Relaxed structures: R-3m CuGaO2(01-12) on Ima2 Sr2In2O5(100)

2 cells of CuGaO2(01-12) on 1 of Sr2In2O5(100), with [2-1-10] along [001]; the film is strained by +1.4% and −1.7% in the plane and +0.1% along its normal. The learned potential PET-MAD placed the film on the substrate, for up to three pairs of terminations. DFT then relaxed up to 6 Å on each side of the interface, with the rest of the substrate held and the rest of the film rigid, and the same atoms of each slab alone.

The interface (18 Cu, 18 Ga, 12 In, 66 O and 12 Sr atoms), relaxed in r2SCAN+rVV10:
126
Lattice="5.8194 0 0 0 6.0588 0 0 0 60.48" pbc="T T F"
O 2.901 3.75 7.194
In 2.843 5.621 7.529
O 2.644 0.558 9.212
O 5.486 2.569 9.404
Sr 3.045 2.961 9.588
Sr 0.003 0.275 9.884
O 1.442 4.578 11.215
O 4.338 4.659 11.227
In 5.775 3.071 11.416
In 2.863 0.038 11.559
O 1.397 1.531 11.764
O 4.327 1.492 11.845
Sr 2.935 3.174 13.18
Sr 0.026 5.915 13.18
O 5.522 3.508 13.674
O 2.612 5.58 13.674
In 3.099 0.377 15.446
O 5.189 0.711 15.446
O 2.279 2.318 15.446
In 0.189 2.652 15.446
O 5.522 3.508 17.217
O 2.612 5.58 17.217
Sr 2.935 3.174 17.711
Sr 0.026 5.915 17.711
O 4.338 1.479 19.142
O 1.429 1.55 19.142
In 2.86 0 19.409
In 5.77 3.029 19.409
O 1.429 4.509 19.676
O 4.338 4.579 19.676
Sr 0.026 0.144 21.107
Sr 2.935 2.885 21.107
O 2.612 0.479 21.601
O 5.522 2.551 21.601
In 0.189 3.407 23.372
O 2.279 3.741 23.372
O 5.189 5.347 23.372
In 3.099 5.682 23.372
O 2.612 0.479 25.144
O 5.522 2.551 25.144
Sr 0.024 0.162 25.625
Sr 2.947 2.886 25.648
O 1.413 4.537 27.126
O 4.329 4.572 27.052
In 2.863 6.057 27.275
In 5.782 3.005 27.434
O 4.356 1.427 27.573
O 1.45 1.52 27.606
Sr 5.805 5.814 28.971
Sr 2.998 3.166 29.069
O 5.498 3.498 29.499
O 2.724 5.63 29.581
In 2.809 0.379 31.351
O 2.762 2.428 31.39
O 1.364 4.875 32.656
O 4.203 4.877 32.657
Ga 2.782 3.475 32.922
Ga 5.695 3.794 33.199
Cu 1.235 0.541 33.431
Cu 4.342 0.542 33.438
O 1.256 2.412 33.703
O 4.316 2.415 33.694
O 2.786 4.116 35.099
O 5.696 4.179 35.133
Ga 1.346 2.926 35.601
Ga 4.227 2.927 35.6
Cu 2.787 5.897 35.626
Cu 5.697 5.946 35.679
O 2.788 1.639 36.118
O 5.695 1.679 36.132
O 1.334 3.357 37.549
O 4.24 3.357 37.549
Ga 2.787 2.114 38.052
Ga 5.697 2.114 38.052
Cu 1.332 5.144 38.052
Cu 4.242 5.144 38.052
O 1.333 0.881 38.575
O 4.242 0.881 38.575
O 2.787 2.603 39.989
O 5.696 2.603 39.989
Ga 1.332 1.371 40.51
Ga 4.242 1.371 40.51
Cu 2.787 4.4 40.511
Cu 5.697 4.4 40.511
O 2.788 0.138 41.034
O 5.697 0.138 41.034
O 1.332 1.86 42.448
O 4.241 1.86 42.448
Ga 2.787 0.628 42.969
Ga 5.697 0.628 42.969
Cu 1.332 3.657 42.97
Cu 4.242 3.657 42.97
O 1.333 5.454 43.492
O 4.242 5.454 43.492
O 2.787 1.117 44.906
O 5.696 1.117 44.906
Cu 2.787 2.914 45.428
Cu 5.697 2.914 45.428
Ga 1.332 5.944 45.428
Ga 4.242 5.944 45.428
O 2.788 4.711 45.951
O 5.697 4.711 45.951
O 1.332 0.374 47.365
O 4.241 0.374 47.365
Cu 1.332 2.171 47.887
Cu 4.242 2.171 47.887
Ga 2.787 5.201 47.886
Ga 5.697 5.201 47.886
O 1.333 3.968 48.41
O 4.242 3.968 48.41
O 2.787 5.659 49.835
O 5.696 5.659 49.835
Cu 2.788 1.392 50.289
Cu 5.698 1.392 50.289
Ga 1.331 4.441 50.353
Ga 4.241 4.441 50.353
O 2.788 3.185 50.771
O 5.697 3.185 50.771
O 1.332 4.796 52.358
O 4.241 4.796 52.358
Cu 1.333 0.583 52.729
Cu 4.243 0.583 52.729
Ga 2.787 3.417 52.695
Ga 5.696 3.417 52.695
O 1.332 2.371 53.266
O 4.241 2.371 53.266

The strained slab of R-3m CuGaO2(01-12) alone (18 Cu, 18 Ga and 36 O atoms), relaxed in r2SCAN+rVV10:
72
Lattice="5.8194 0 0 0 6.0588 0 0 0 33.6" pbc="T T F"
O 1.344 4.997 6.521
O 4.253 4.997 6.521
Cu 1.344 0.722 7.054
Cu 4.254 0.721 7.054
Ga 2.799 3.947 7.08
Ga 5.708 3.947 7.079
O 1.344 2.567 7.416
O 4.253 2.567 7.416
O 2.799 4.182 9.001
O 5.708 4.182 9
Ga 1.344 2.927 9.424
Ga 4.253 2.927 9.424
Cu 2.799 5.972 9.485
Cu 5.708 5.973 9.484
O 2.799 1.707 9.932
O 5.708 1.707 9.932
O 1.343 3.388 11.37
O 4.253 3.388 11.37
Ga 2.798 2.154 11.879
Ga 5.708 2.154 11.879
Cu 1.344 5.184 11.879
Cu 4.253 5.184 11.879
O 1.344 0.921 12.402
O 4.254 0.921 12.402
O 2.798 2.643 13.816
O 5.708 2.643 13.816
Ga 1.343 1.411 14.337
Ga 4.253 1.411 14.337
Cu 2.798 4.44 14.338
Cu 5.708 4.44 14.338
O 2.799 0.178 14.861
O 5.709 0.178 14.861
O 1.343 1.9 16.275
O 4.253 1.9 16.275
Ga 2.798 0.668 16.796
Ga 5.708 0.668 16.796
Cu 1.344 3.697 16.797
Cu 4.253 3.697 16.797
O 1.344 5.494 17.32
O 4.254 5.494 17.32
O 2.798 1.157 18.733
O 5.708 1.157 18.733
Cu 2.798 2.954 19.256
Cu 5.708 2.954 19.256
Ga 1.343 5.984 19.255
Ga 4.253 5.984 19.255
O 2.799 4.751 19.778
O 5.709 4.751 19.778
O 1.343 0.414 21.192
O 4.253 0.414 21.192
Cu 1.344 2.211 21.714
Cu 4.253 2.211 21.714
Ga 2.798 5.241 21.714
Ga 5.708 5.241 21.714
O 1.344 4.008 22.237
O 4.254 4.008 22.237
O 2.798 5.699 23.662
O 5.708 5.699 23.662
Cu 2.8 1.432 24.116
Cu 5.71 1.432 24.116
Ga 1.343 4.481 24.18
Ga 4.253 4.481 24.18
O 2.799 3.225 24.599
O 5.709 3.225 24.599
O 1.343 4.836 26.185
O 4.253 4.836 26.185
Ga 2.798 3.457 26.522
Ga 5.708 3.457 26.522
Cu 1.345 0.623 26.556
Cu 4.254 0.623 26.556
O 1.343 2.411 27.093
O 4.253 2.411 27.093
